Relaxed point defects in Na5Hf4Au3O12 (C2/m)

Each is one defect in a periodic cell, named by the atoms that it adds and removes. Nearby atoms may have rearranged, and its site needn't be the most stable one. Unless it was free, the lattice is the bulk crystal's, which may come from another functional.

O in place of one Hf atom (Au9Hf11Na15O37, charge -4), loosely relaxed in r2SCAN:
72
Lattice="0 -9.7798 0 8.4912 -4.8899 0.0372 0.0102 0 11.6475" pbc="T T T"
Na 5.725 -13.057 0.04
Na 2.936 -11.329 0.111
Na 0.002 -9.749 0.083
Na 3.259 -8.495 0.146
Na 5.561 -6.359 0.238
Na 0.154 -3.434 0.194
Na 2.759 -5.101 0.344
O 1.908 -7.186 0.937
O 5.071 -8.197 1.404
O 4.629 -4.59 1.4
O 1.715 -9.818 1.544
O 7.608 -12.852 1.567
O 4.875 -11.485 1.578
O 7.377 -9.797 1.588
O 7.725 -6.695 1.579
O 2.037 -3.006 1.579
O 1.329 -6.125 1.764
Hf 1.013 -8.067 2.622
Hf 6.638 -11.374 2.652
Hf 6.545 -8.079 2.664
Hf 3.82 -3.324 2.659
Hf 0.989 -1.606 2.719
Na 3.829 -9.598 2.945
Na 6.5 -4.893 2.909
Na 1.053 -4.936 3.526
O 0.183 -9.74 3.71
O 5.558 -12.766 3.798
O 5.972 -9.759 3.826
O 8.458 -7.929 3.84
O 2.752 -1.679 3.783
O 8.28 -11.688 3.902
O 2.498 -8.034 3.867
O 5.784 -6.761 3.903
O 3.163 -4.576 4
Au 5.663 -12.9 5.818
Au 5.703 -9.757 5.828
Au 2.808 -7.99 5.826
Au 8.468 -4.886 5.786
Au 0.054 -3.093 5.832
Au 2.864 -1.686 5.811
Au 8.474 -11.594 5.903
Au 5.749 -6.639 5.874
Au 2.937 -4.801 5.944
O 5.795 -12.88 7.888
O 5.446 -9.782 7.873
O 3.004 -7.927 7.897
O 0.186 -6.704 7.908
O 8.26 -4.931 7.871
O 0.183 -3.06 7.904
O 2.972 -1.85 7.885
O 5.817 -6.69 7.95
O 2.63 -4.928 7.986
Na 1.913 -9.784 8.645
Na 7.584 -9.784 8.719
Hf 7.591 -13.065 8.936
Hf 4.75 -11.424 8.942
Na 4.748 -4.9 8.85
Hf 4.768 -8.144 8.965
Hf 7.59 -6.543 9.046
Hf 1.934 -3.275 9.026
Hf 1.941 -6.565 9.067
O 6.534 -11.615 10.042
O 0.823 -8.025 10.005
O 4.074 -9.81 10.079
O 6.537 -7.993 10.066
O 3.718 -6.776 10.115
O 6.882 -4.89 10.109
O 3.702 -3.024 10.073
O 0.861 -1.852 10.106
O 1.219 -4.912 10.155
Na 8.453 -11.339 11.681
Na 5.809 -9.803 11.654

O in place of one Au atom (Au8Hf12Na15O37, charge +1), loosely relaxed in r2SCAN:
72
Lattice="0 -9.7798 0 8.4912 -4.8899 0.0372 0.0102 0 11.6475" pbc="T T T"
Na 8.457 -11.264 0.039
Na 8.47 -14.602 0.119
Na 5.668 -9.818 0.061
Na 2.826 -8.252 0.119
Na 8.469 -8.258 0.079
Na 5.628 -6.357 0.052
Na 2.803 -4.836 0.068
Na 5.653 -3.339 0.085
O 7.637 -12.798 1.624
O 4.813 -11.557 1.597
O 1.63 -9.696 1.641
O 7.294 -9.7 1.628
O 4.804 -7.853 1.636
O 1.995 -6.667 1.648
O 7.645 -6.647 1.614
O 4.463 -4.813 1.603
O 1.973 -2.973 1.609
Hf 6.574 -8.071 2.707
Hf 3.743 -6.425 2.732
Hf 3.756 -3.15 2.703
Hf 0.915 -1.539 2.69
Hf 6.622 -11.347 2.779
Hf 0.863 -8.005 2.805
Na 3.718 -9.691 2.888
Na 6.567 -4.809 2.878
Na 0.914 -4.803 3.04
O 5.506 -12.767 3.825
O 8.317 -11.519 3.809
O 5.816 -9.684 3.8
O 8.319 -7.831 3.841
O 5.52 -6.635 3.837
O 3.078 -4.786 3.835
O 2.671 -1.747 3.812
O 0.159 -9.702 3.852
O 2.7 -7.825 3.898
Au 5.678 -12.852 5.837
Au 5.425 -9.745 5.789
Au 2.793 -4.824 5.843
Au 0.047 -2.948 5.805
Au 2.852 -1.758 5.838
Au 3.006 -7.779 5.898
Au 5.672 -6.658 5.857
Au 8.187 -4.908 5.867
O 0.886 -8.002 6.42
Na 7.727 -10.094 7.392
O 0.393 -7.168 7.594
O 0.149 -3.084 7.844
O 5.87 -12.811 7.861
O 5.378 -9.816 7.851
O 3.121 -7.872 7.899
O 5.836 -6.826 7.889
O 2.516 -4.951 7.856
O 8.078 -4.999 7.886
O 2.993 -1.901 7.87
Na 1.869 -9.759 8.282
Na 4.741 -4.926 8.548
Hf 4.747 -11.45 9.004
Hf 1.903 -3.298 8.992
Hf 7.536 -13.141 9.071
Hf 4.804 -8.219 9.064
Hf 1.981 -6.56 9.077
Hf 7.563 -6.631 9.064
O 6.497 -11.701 10.098
O 4.058 -9.833 10.129
O 0.802 -7.922 10.076
O 3.666 -6.784 10.15
O 1.239 -4.94 10.108
O 3.67 -3.096 10.073
O 0.838 -1.899 10.082
O 6.466 -7.913 10.21
O 6.866 -4.926 10.16
Na 2.805 -11.284 11.617

O in place of one Au atom (Au8Hf12Na15O37, charge -1), loosely relaxed in r2SCAN:
72
Lattice="0 -9.7798 0 8.4912 -4.8899 0.0372 0.0102 0 11.6475" pbc="T T T"
Na 5.556 -9.802 0.082
Na 5.722 -6.396 0.084
Na 0.077 -3.396 0.058
O 7.653 -12.895 1.507
O 4.826 -11.638 1.55
O 1.651 -9.826 1.504
O 7.262 -9.796 1.543
O 2.051 -6.796 1.509
O 4.484 -4.923 1.525
O 2.034 -3.034 1.517
O 4.858 -7.971 1.581
O 7.668 -6.754 1.587
Hf 0.922 -8.134 2.648
Hf 3.773 -3.272 2.624
Hf 0.955 -1.652 2.633
Hf 6.655 -11.451 2.69
Hf 6.616 -8.184 2.703
Hf 3.763 -6.558 2.653
Na 3.79 -9.813 2.967
Na 6.616 -4.918 2.997
O 8.335 -11.717 3.722
O 0.287 -9.798 3.739
O 2.7 -7.964 3.748
O 5.526 -12.851 3.755
O 5.955 -9.812 3.813
O 8.345 -7.911 3.838
O 5.525 -6.761 3.784
O 3.17 -4.914 3.795
O 2.697 -1.884 3.763
Na 0.9 -4.996 3.957
Au 5.665 -12.907 5.79
Au 2.887 -8.059 5.774
Au 5.655 -6.642 5.839
Au 2.995 -4.882 5.847
Au 8.488 -4.917 5.798
Au 2.835 -1.767 5.806
Au 5.688 -9.784 5.852
Au 8.429 -7.935 5.896
O 0.511 -7.364 7.331
O 5.774 -12.815 7.827
O 3.038 -7.943 7.815
O 2.61 -4.86 7.849
O 8.187 -4.946 7.829
O 2.948 -1.823 7.85
O 5.409 -9.74 7.888
O 5.778 -6.695 7.894
O 0.093 -3.038 7.893
O 8.35 -11.136 8.07
Na 1.869 -9.754 8.583
Hf 7.576 -12.987 8.841
Hf 1.848 -6.528 8.819
Na 4.715 -4.856 8.782
Hf 4.727 -11.393 8.95
Hf 4.705 -8.11 8.984
Hf 7.532 -6.486 9.005
Hf 1.875 -3.247 8.962
Na 7.438 -9.611 9.094
O 0.816 -7.936 9.976
O 3.576 -6.707 10.027
O 6.447 -11.611 10.065
O 3.989 -9.762 10.088
O 6.448 -7.881 10.137
O 1.18 -4.855 10.074
O 6.843 -4.814 10.058
O 3.647 -3.033 10.052
O 0.814 -1.812 10.072
Na 8.494 -14.62 11.633
Na 2.827 -11.292 11.617
Na 2.757 -8.278 11.562
Na 0.016 -6.422 11.6
Na 2.823 -4.968 11.622
Na 5.705 -3.357 11.627

O in place of one Au atom (Au8Hf12Na15O37, charge -3), loosely relaxed in r2SCAN:
72
Lattice="0 -9.7798 0 8.4912 -4.8899 0.0372 0.0102 0 11.6475" pbc="T T T"
Na 2.836 -11.301 0.038
Na 5.636 -3.4 0.038
Na 2.816 -8.318 0.057
Na 5.674 -6.375 0.059
Na 2.809 -4.951 0.119
Na 8.45 -14.592 0.164
Na 0.194 -6.402 0.313
O 7.099 -9.696 1.376
O 7.47 -13.03 1.542
O 4.744 -11.618 1.509
O 4.923 -7.903 1.537
O 2.174 -6.775 1.488
O 1.695 -9.828 1.589
O 7.723 -6.751 1.576
O 4.525 -4.853 1.56
O 2.062 -3.042 1.558
Hf 6.621 -11.435 2.519
Hf 6.645 -8.185 2.65
Hf 3.789 -6.593 2.685
Hf 3.775 -3.288 2.678
Hf 0.973 -1.621 2.658
Na 3.817 -9.852 2.838
O 8.49 -11.182 2.893
Hf 1.009 -8.02 2.938
Na 6.61 -4.886 2.929
O 2.918 -8.062 3.62
O 5.566 -12.764 3.781
O 0.214 -9.843 3.78
O 5.957 -9.809 3.776
O 8.374 -7.952 3.835
O 5.607 -6.753 3.797
O 2.712 -1.87 3.813
O 3.216 -4.913 3.882
Na 0.865 -5.112 4.358
O 0.746 -7.365 4.825
Au 5.692 -12.864 5.818
Au 5.571 -9.774 5.773
Au 5.693 -6.663 5.836
Au 2.831 -1.792 5.84
Au 8.464 -7.826 5.868
Au 3.101 -4.915 5.939
Au 8.392 -4.895 5.868
Au 2.007 -7.757 6.265
O 5.304 -9.75 7.826
O 5.802 -12.806 7.876
O 5.794 -6.728 7.9
O 2.616 -4.877 7.945
O 8.168 -4.845 7.944
O 0.163 -2.954 7.871
O 2.93 -1.84 7.887
Na 7.504 -9.713 8.025
O 2.992 -7.942 8.024
O 0.071 -6.645 8.095
Na 1.857 -9.78 8.726
Na 4.735 -4.877 8.809
Hf 4.707 -11.401 8.954
Hf 4.71 -8.107 9.039
Hf 1.84 -6.525 9.028
Hf 1.884 -3.254 9.027
Hf 7.564 -12.956 9.061
Hf 7.538 -6.478 9.056
O 6.371 -11.648 10.128
O 3.979 -9.78 10.091
O 6.487 -7.919 10.114
O 3.645 -3.028 10.077
O 0.817 -1.819 10.105
O 0.849 -7.99 10.17
O 3.701 -6.693 10.158
O 1.244 -4.86 10.169
O 6.807 -4.898 10.177
Na 5.625 -9.796 11.552
Na 8.47 -8.31 11.683

O in place of one Au atom (Au8Hf12Na15O37, charge -2, atomic moments summing to 0.9 μB), loosely relaxed in r2SCAN:
72
Lattice="0 -9.7798 0 8.4912 -4.8899 0.0372 0.0102 0 11.6475" pbc="T T T"
Na 2.852 -11.296 0.02
Na 8.474 -14.586 0.091
Na 5.677 -6.391 0.065
Na 2.789 -4.953 0.083
Na 0.146 -6.426 0.201
O 7.153 -9.757 1.43
O 7.553 -12.987 1.545
O 4.762 -11.632 1.526
O 2.08 -6.798 1.485
O 4.503 -4.888 1.544
O 2.057 -3.067 1.511
O 1.655 -9.841 1.579
O 4.878 -7.949 1.552
O 7.684 -6.797 1.554
Hf 6.633 -11.439 2.574
Hf 0.95 -1.696 2.607
Hf 6.61 -8.202 2.671
Hf 3.727 -6.611 2.668
Hf 3.774 -3.304 2.653
Na 3.784 -9.858 2.938
Hf 0.952 -8.122 2.867
Na 6.566 -4.919 2.863
O 8.456 -11.317 3.237
O 2.803 -8.034 3.653
O 0.149 -0.148 3.709
O 5.55 -12.802 3.764
O 5.946 -9.821 3.799
O 8.341 -7.955 3.844
O 5.552 -6.774 3.792
O 2.674 -1.915 3.789
O 3.205 -4.933 3.864
Na 0.913 -5.037 4.398
O 0.512 -7.812 4.978
Au 5.683 -12.852 5.802
Au 5.695 -9.755 5.824
Au 5.686 -6.636 5.828
Au 8.352 -4.957 5.777
Au 2.827 -1.788 5.811
Au 8.414 -7.833 5.891
Au 3.142 -4.898 5.923
Au 2 -7.785 6.258
O 5.809 -12.782 7.852
O 5.431 -9.705 7.866
O 3.075 -7.851 7.946
O 5.816 -6.666 7.889
O 2.667 -4.832 7.919
O 8.201 -4.821 7.864
O 0.152 -2.97 7.879
O 2.957 -1.78 7.855
O 0.088 -6.57 8.046
Na 1.899 -9.721 8.724
Na 7.544 -9.677 8.789
Na 4.761 -4.83 8.819
Hf 4.739 -11.357 8.926
Hf 7.591 -12.919 8.975
Hf 4.75 -8.063 9.028
Hf 1.87 -6.479 8.974
Hf 7.563 -6.43 9.022
Hf 1.919 -3.202 8.987
O 6.44 -11.581 10.085
O 4.004 -9.739 10.068
O 0.881 -7.964 10.089
O 6.533 -7.894 10.1
O 3.709 -6.668 10.147
O 1.218 -4.823 10.109
O 6.845 -4.848 10.133
O 3.675 -2.984 10.053
O 0.848 -1.773 10.071
Na 5.575 -9.798 11.642
Na 5.669 -3.369 11.647
Na 2.81 -8.298 11.655
Na 8.483 -8.301 11.673

Na in place of one O atom (Au9Hf12Na16O35, charge +1), loosely relaxed in r2SCAN:
72
Lattice="0 -9.7798 0 8.4912 -4.8899 0.0372 0.0102 0 11.6475" pbc="T T T"
Na 2.869 -8.205 0.014
Na 8.434 -4.885 0.093
O 7.285 -9.78 1.547
O 4.445 -4.898 1.501
O 7.679 -12.82 1.595
O 4.82 -11.625 1.551
O 4.818 -7.936 1.562
O 1.976 -6.717 1.567
O 7.677 -6.738 1.596
O 1.973 -3.063 1.561
O 1.556 -9.78 1.731
Na 6.514 -4.892 2.541
Hf 6.575 -11.403 2.675
Hf 6.574 -8.158 2.675
Hf 0.927 -8.052 2.682
Hf 3.785 -6.516 2.679
Hf 3.785 -3.27 2.654
Hf 0.928 -1.727 2.683
Na 0.953 -4.889 2.889
Na 3.729 -9.782 2.998
O 5.538 -12.873 3.736
O 8.342 -11.537 3.788
O 5.878 -9.78 3.774
O 8.343 -8.022 3.787
O 2.704 -7.897 3.772
O 5.541 -6.694 3.753
O 3.088 -4.887 3.762
O 2.715 -1.893 3.757
Au 8.151 -4.883 4.665
Au 5.736 -12.971 5.782
Au 8.482 -11.552 5.831
Au 5.646 -9.773 5.805
Au 8.485 -7.992 5.828
Au 2.97 -7.834 5.792
Au 5.733 -6.588 5.802
Au 2.816 -4.892 5.796
Au 3.019 -1.973 5.773
Na 1.427 -9.832 6.633
O 5.819 -12.839 7.834
O 5.404 -9.776 7.833
O 2.935 -7.983 7.84
O 0.136 -6.765 7.827
O 5.815 -6.712 7.845
O 2.56 -4.89 7.826
O 0.139 -3.002 7.824
O 2.939 -1.798 7.83
O 8.298 -4.886 8.034
Na 7.554 -9.776 8.645
Na 4.712 -4.885 8.653
Hf 4.738 -11.416 8.927
Hf 4.738 -8.14 8.935
Hf 1.88 -6.525 8.937
Hf 1.883 -3.251 8.936
Hf 7.555 -13.066 8.988
Hf 7.554 -6.484 8.991
Na 1.892 -9.771 9.163
O 3.647 -6.729 10.035
O 1.166 -4.887 10.038
O 3.652 -3.05 10.03
O 6.455 -11.599 10.064
O 4.01 -9.779 10.068
O 6.458 -7.959 10.068
O 0.823 -7.911 10.093
O 0.827 -1.863 10.09
O 6.777 -4.887 10.155
Na 8.462 -11.282 11.635
Na 5.681 -9.787 11.595
Na 8.455 -8.274 11.63
Na 5.592 -6.427 11.573
Na 2.816 -4.901 11.593
Na 5.585 -3.352 11.561
Na 2.872 -11.349 11.653

Na in place of one O atom (Au9Hf12Na16O35, charge +3), loosely relaxed in r2SCAN:
72
Lattice="0 -9.7798 0 8.4912 -4.8899 0.0372 0.0102 0 11.6475" pbc="T T T"
Na 8.38 -4.884 0.116
O 2.049 -3.104 1.443
O 7.684 -12.813 1.549
O 4.843 -11.619 1.537
O 7.311 -9.781 1.544
O 4.846 -7.938 1.54
O 2.049 -6.683 1.452
O 7.684 -6.748 1.54
O 4.524 -4.893 1.514
O 1.468 -9.781 1.87
Hf 0.995 -7.926 2.513
Hf 0.996 -1.857 2.5
Hf 6.585 -11.397 2.621
Hf 6.589 -8.161 2.617
Hf 3.837 -6.497 2.64
Hf 3.836 -3.287 2.632
Na 6.62 -4.888 2.856
Na 3.73 -9.788 3.159
Na 0.925 -4.889 3.581
O 2.668 -7.837 3.725
O 2.661 -1.958 3.72
O 5.532 -12.807 3.752
O 8.323 -11.728 3.812
O 5.97 -9.775 3.782
O 8.327 -7.828 3.809
O 5.541 -6.747 3.754
O 3.174 -4.891 3.781
Au 2.958 -7.781 5.742
Au 7.624 -4.861 5.722
Au 2.953 -2.036 5.739
Au 5.66 -12.803 5.784
Au 8.488 -11.784 5.837
Au 5.696 -9.769 5.795
Au 5.687 -6.735 5.784
Au 2.908 -4.904 5.813
Au 0.023 -2.866 5.792
Na 1.671 -9.796 6.819
O 5.829 -12.818 7.813
O 5.413 -9.779 7.796
O 2.954 -7.982 7.794
O 0.162 -6.802 7.805
O 5.833 -6.735 7.812
O 2.586 -4.895 7.809
O 0.167 -2.97 7.799
O 2.957 -1.807 7.791
O 8.344 -4.888 8.014
Na 7.582 -9.777 8.566
Na 4.73 -4.89 8.685
Hf 4.748 -11.413 8.909
Hf 4.751 -8.145 8.909
Hf 1.902 -6.528 8.926
Hf 1.906 -3.255 8.925
Hf 7.571 -13.051 9.009
Hf 7.573 -6.503 9.009
Na 1.886 -9.778 9.264
O 6.477 -11.599 10.048
O 6.479 -7.958 10.045
O 3.67 -6.734 10
O 1.174 -4.89 9.999
O 3.672 -3.049 10
O 4.034 -9.778 10.056
O 0.828 -7.902 10.093
O 6.793 -4.888 10.116
O 0.831 -1.877 10.09
Na 2.996 -11.364 11.603
Na 8.449 -11.23 11.576
Na 5.72 -9.781 11.56
Na 8.447 -8.33 11.567
Na 2.996 -8.196 11.606
Na 5.638 -6.405 11.571
Na 2.815 -4.895 11.601
Na 5.634 -3.373 11.568

Na in place of one O atom (Au9Hf12Na16O35, charge -1), loosely relaxed in r2SCAN:
72
Lattice="0 -9.7798 0 8.4912 -4.8899 0.0372 0.0102 0 11.6475" pbc="T T T"
Na 8.423 -4.852 0.087
O 4.746 -11.448 1.493
O 7.282 -9.693 1.527
O 4.437 -4.857 1.5
O 1.913 -3.038 1.496
O 7.691 -12.755 1.56
O 4.803 -7.882 1.563
O 7.627 -6.65 1.622
O 1.983 -6.632 1.554
O 1.548 -9.709 1.667
Hf 6.538 -11.372 2.642
Hf 0.935 -7.972 2.627
Hf 6.57 -8.115 2.653
Hf 3.784 -6.432 2.679
Hf 3.783 -3.161 2.657
Hf 0.966 -1.682 2.654
Na 6.569 -4.885 2.824
Na 3.718 -9.708 2.974
Na 0.948 -4.831 2.959
O 5.569 -12.854 3.478
O 2.676 -1.827 3.697
O 8.312 -11.509 3.781
O 5.884 -9.728 3.789
O 8.331 -7.938 3.801
O 2.678 -7.808 3.774
O 5.486 -6.742 3.796
O 3.093 -4.811 3.767
Au 0.229 -9.629 4.739
Au 8.359 -11.565 5.846
Au 5.589 -9.653 5.832
Au 8.422 -8.021 5.846
Au 2.736 -7.915 5.822
Au 5.635 -6.813 5.844
Au 2.895 -4.768 5.826
Au 4.703 -12.188 5.886
Au 6.411 -4.285 5.918
Na 2.234 -1.332 5.911
O 0.086 -3.014 7.838
O 5.346 -9.737 7.87
O 2.897 -7.905 7.854
O 5.774 -6.773 7.877
O 0.049 -6.731 7.855
O 2.506 -4.837 7.851
O 8.251 -4.858 8.036
O 2.85 -1.739 7.995
O 5.712 -12.928 8.221
Na 4.63 -4.941 8.712
Na 7.49 -9.751 8.761
Na 1.84 -9.71 8.865
Hf 4.665 -11.426 8.962
Hf 4.67 -8.133 9.017
Hf 1.806 -6.483 8.956
Hf 7.529 -6.448 8.998
Hf 1.863 -3.186 8.975
Hf 7.495 -13.042 9.051
O 3.931 -9.715 10.126
O 0.82 -7.879 10.133
O 6.401 -7.918 10.119
O 3.593 -6.674 10.055
O 1.105 -4.869 10.077
O 3.583 -3.042 10.147
O 0.748 -1.834 10.111
O 6.472 -11.471 10.167
O 6.78 -4.898 10.22
Na 2.824 -11.247 11.64
Na 8.382 -11.205 11.604
Na 5.627 -9.757 11.619
Na 2.797 -8.182 11.63
Na 8.421 -8.229 11.65
Na 5.595 -6.357 11.623
Na 2.765 -4.824 11.623
Na 5.552 -3.308 11.595

Na in place of one O atom (Au9Hf12Na16O35, charge -3), loosely relaxed in r2SCAN:
72
Lattice="0 -9.7798 0 8.4912 -4.8899 0.0372 0.0102 0 11.6475" pbc="T T T"
Na 2.815 -11.345 0.017
Na 8.384 -4.886 0.043
Na 2.797 -4.881 0.102
O 7.624 -12.844 1.525
O 1.47 -9.777 1.519
O 1.936 -6.688 1.514
O 7.609 -6.717 1.538
O 1.914 -3.095 1.542
O 4.85 -11.614 1.58
O 7.319 -9.773 1.567
O 4.851 -7.945 1.561
O 4.541 -4.899 1.572
Na 3.848 -9.767 2.538
Hf 0.964 -8.068 2.587
Na 6.545 -4.897 2.64
Hf 0.954 -1.699 2.592
Hf 6.594 -11.437 2.655
Hf 6.572 -8.126 2.654
Hf 3.738 -6.518 2.802
Na 0.855 -4.876 2.871
Hf 3.745 -3.223 2.877
O 2.726 -8.169 3.515
O 2.918 -4.885 3.497
O 2.712 -1.56 3.483
O 5.645 -12.906 3.738
O 8.355 -11.636 3.737
O 5.905 -9.782 3.795
O 8.32 -7.892 3.777
O 5.59 -6.681 3.768
Au 8.329 -4.861 4.89
Na 2.656 -9.759 5.343
Au 5.916 -12.969 5.824
Au 5.662 -9.808 5.838
Au 0.105 -6.921 5.816
Au 3.126 -6.94 5.817
Au 5.805 -6.63 5.846
Au 1.7 -4.807 5.815
Au 3.261 -2.733 5.793
Au 8.43 -7.765 5.869
O 5.847 -12.816 7.911
O 5.41 -9.792 7.878
O 0.164 -6.786 7.943
O 5.822 -6.762 7.91
O 0.136 -3.005 7.915
O 8.246 -4.898 8.045
O 2.922 -8.037 8.098
O 2.912 -1.756 8.11
O 2.703 -4.896 8.227
Na 7.577 -9.788 8.719
Na 4.793 -4.895 8.747
Na 1.838 -9.785 8.904
Hf 4.702 -11.44 9.012
Hf 4.698 -8.153 9.024
Hf 1.931 -6.528 9.046
Hf 1.926 -3.263 9.035
Hf 7.588 -13.07 9.054
Hf 7.573 -6.493 9.056
O 6.483 -11.608 10.156
O 4.053 -9.795 10.174
O 0.809 -7.975 10.201
O 6.484 -7.968 10.152
O 3.705 -6.732 10.204
O 1.068 -4.894 10.211
O 6.745 -4.898 10.191
O 3.701 -3.074 10.199
O 0.796 -1.829 10.186
Na 8.451 -11.281 11.648
Na 5.765 -9.8 11.585
Na 2.815 -8.242 11.648
Na 8.447 -8.282 11.651
Na 5.578 -6.403 11.659
Na 5.572 -3.386 11.67

Na in place of one O atom (Au9Hf12Na16O35, charge -2, atomic moments summing to 0.8 μB), loosely relaxed in r2SCAN:
72
Lattice="0 -9.7798 0 8.4912 -4.8899 0.0372 0.0102 0 11.6475" pbc="T T T"
Na 2.8 -4.886 0.064
Na 8.406 -4.886 0.061
O 1.948 -6.702 1.533
O 4.546 -4.895 1.538
O 7.646 -12.838 1.565
O 4.855 -11.61 1.569
O 1.497 -9.777 1.583
O 7.32 -9.776 1.581
O 4.854 -7.945 1.564
O 7.638 -6.722 1.571
O 1.934 -3.076 1.551
Na 3.831 -9.765 2.599
Hf 0.972 -8.068 2.635
Hf 0.968 -1.698 2.637
Hf 6.587 -11.432 2.663
Hf 6.576 -8.128 2.66
Na 6.55 -4.894 2.655
Hf 3.746 -6.51 2.768
Hf 3.751 -3.247 2.795
Na 0.867 -4.877 2.873
O 2.95 -4.883 3.513
O 2.736 -8.116 3.595
O 2.739 -1.626 3.568
O 5.603 -12.896 3.755
O 8.344 -11.633 3.78
O 5.903 -9.781 3.8
O 8.317 -7.897 3.805
O 5.577 -6.682 3.778
Au 8.341 -4.87 4.912
Na 2.665 -9.745 5.413
Au 5.856 -12.983 5.823
Au 5.672 -9.801 5.835
Au 0.031 -6.9 5.823
Au 5.806 -6.621 5.839
Au 1.65 -4.824 5.798
Au 3.202 -2.754 5.845
Au 8.411 -7.777 5.873
Au 3.13 -6.907 5.865
O 5.839 -12.826 7.891
O 5.415 -9.793 7.863
O 0.166 -6.799 7.902
O 5.826 -6.756 7.887
O 0.138 -2.996 7.89
O 2.929 -8.03 8.042
O 8.245 -4.898 8.024
O 2.919 -1.759 8.06
O 2.703 -4.896 8.209
Na 7.58 -9.79 8.717
Na 4.79 -4.9 8.745
Na 1.847 -9.785 8.881
Hf 7.588 -13.078 9.043
Hf 4.706 -11.435 8.997
Hf 4.702 -8.154 9.004
Hf 1.933 -6.527 9.028
Hf 7.577 -6.49 9.047
Hf 1.928 -3.264 9.021
O 6.48 -11.613 10.131
O 6.478 -7.961 10.13
O 4.051 -9.791 10.15
O 0.81 -7.972 10.178
O 3.694 -6.743 10.179
O 1.066 -4.896 10.19
O 6.759 -4.896 10.186
O 3.691 -3.063 10.178
O 0.8 -1.831 10.169
Na 8.458 -11.292 11.648
Na 5.763 -9.793 11.583
Na 8.449 -8.278 11.649
Na 2.815 -8.244 11.643
Na 5.578 -6.407 11.635
Na 5.579 -3.381 11.641
Na 2.824 -11.336 11.653

Na in place of one Hf atom (Au9Hf11Na16O36, charge -3), loosely relaxed in r2SCAN:
72
Lattice="0 -9.7798 0 8.4912 -4.8899 0.0372 0.0102 0 11.6475" pbc="T T T"
Na 0.003 -6.453 0.047
Na 5.672 -3.316 0.04
Na 2.881 -11.273 0.075
Na 5.698 -9.786 0.055
Na 8.451 -4.88 0.103
Na 0.06 -3.387 0.067
Na 3.004 -8.214 0.222
Na 5.617 -6.372 0.172
Na 2.762 -5.028 0.195
O 4.585 -4.673 1.45
O 1.669 -9.796 1.534
O 5 -8.145 1.476
O 1.769 -6.755 1.46
O 2.011 -3.044 1.54
O 7.589 -12.885 1.592
O 4.855 -11.513 1.576
O 7.414 -9.837 1.577
O 7.7 -6.726 1.564
Hf 6.61 -11.415 2.675
Hf 0.992 -8.116 2.661
Hf 6.567 -8.122 2.683
Hf 3.791 -3.314 2.658
Hf 0.952 -1.639 2.717
Na 3.779 -6.525 2.841
Na 3.826 -9.704 2.895
Na 1.001 -4.961 2.874
Na 6.528 -4.898 2.868
O 0.151 -9.824 3.739
O 5.537 -12.812 3.798
O 8.344 -11.634 3.824
O 5.958 -9.791 3.819
O 8.461 -8.015 3.783
O 2.728 -1.731 3.754
O 2.544 -8.124 3.88
O 5.768 -6.768 3.875
O 3.026 -4.666 3.875
Au 5.65 -12.902 5.823
Au 5.683 -9.771 5.837
Au 0.008 -6.65 5.813
Au 8.44 -4.91 5.807
Au 2.808 -4.818 5.847
Au 0.047 -3.167 5.787
Au 2.842 -1.697 5.793
Au 2.782 -8.072 5.855
Au 5.745 -6.672 5.862
O 5.779 -12.829 7.884
O 5.399 -9.754 7.886
O 2.971 -7.921 7.912
O 0.138 -6.709 7.872
O 5.774 -6.706 7.93
O 2.568 -4.897 7.906
O 8.223 -4.892 7.879
O 0.133 -3.044 7.866
O 2.948 -1.821 7.867
Na 1.875 -9.764 8.667
Na 7.545 -9.77 8.699
Na 4.708 -4.876 8.71
Hf 7.552 -13.032 8.969
Hf 4.713 -11.398 8.959
Hf 4.722 -8.131 9.013
Hf 1.889 -6.524 9.005
Hf 7.547 -6.522 9.003
Hf 1.895 -3.25 8.979
O 0.799 -7.954 10.046
O 6.483 -11.603 10.061
O 4.019 -9.781 10.105
O 6.498 -7.945 10.094
O 3.648 -6.726 10.115
O 1.179 -4.879 10.112
O 6.845 -4.878 10.104
O 3.653 -3.022 10.058
O 0.82 -1.829 10.065

Hf in place of one O atom (Au9Hf13Na15O35, charge +2), loosely relaxed in r2SCAN:
72
Lattice="0 -9.7798 0 8.4912 -4.8899 0.0372 0.0102 0 11.6475" pbc="T T T"
Na 2.848 -4.774 0.065
O 7.679 -12.834 1.646
O 1.424 -9.751 1.619
O 7.261 -9.799 1.609
O 4.835 -7.881 1.589
O 7.584 -6.747 1.555
O 4.808 -11.727 1.704
O 2.004 -6.794 1.726
O 4.423 -4.88 1.746
O 1.983 -3.132 1.672
Na 3.828 -9.744 2.263
Hf 0.849 -1.764 2.506
Hf 6.564 -11.429 2.736
Hf 6.546 -8.183 2.73
Hf 0.881 -8.095 2.701
Hf 3.802 -6.503 2.749
Na 6.562 -4.935 2.683
Na 0.899 -4.909 2.853
Hf 3.772 -3.235 3.01
O 2.686 -11.174 3.444
O 5.694 -13.004 3.781
O 8.35 -11.576 3.846
O 5.769 -9.801 3.783
O 8.344 -7.949 3.785
O 5.537 -6.724 3.832
O 2.776 -8.328 3.893
O 2.939 -4.986 3.854
Hf 2.508 -10.132 5.036
Au 8.384 -4.899 5.165
Au 6.018 -13.105 5.82
Au 5.439 -9.804 5.817
Au 0.062 -3.005 5.795
Au 0.038 -6.635 5.851
Au 5.725 -6.616 5.865
Au 2.551 -4.985 5.872
Au 3.482 -2.531 5.912
Au 2.935 -7.749 5.951
O 0.166 -2.968 7.825
O 5.83 -12.807 7.865
O 5.338 -9.736 7.859
O 0.163 -6.694 7.879
O 5.788 -6.697 7.888
O 2.49 -4.85 7.905
O 8.265 -4.841 7.925
O 2.965 -7.834 7.956
O 2.899 -1.7 8.062
Na 7.534 -9.717 8.543
Na 4.691 -4.858 8.735
Na 1.872 -9.691 8.85
Hf 7.57 -6.426 8.948
Hf 7.563 -13.033 8.979
Hf 4.711 -11.392 9
Hf 4.742 -8.105 9.047
Hf 1.887 -3.167 9.015
Hf 1.859 -6.445 9.092
O 6.474 -11.588 10.115
O 0.812 -7.903 10.131
O 6.488 -7.924 10.09
O 3.657 -6.679 10.146
O 6.792 -4.856 10.12
O 3.689 -3.086 10.12
O 0.786 -1.81 10.122
O 4.03 -9.748 10.156
O 1.165 -4.841 10.183
Na 5.814 -9.768 11.515
Na 8.338 -8.281 11.542
Na 8.464 -14.612 11.615
Na 2.851 -11.385 11.642
Na 8.381 -11.283 11.64
Na 2.767 -8.19 11.612
Na 5.64 -6.394 11.617
Na 5.582 -3.347 11.633
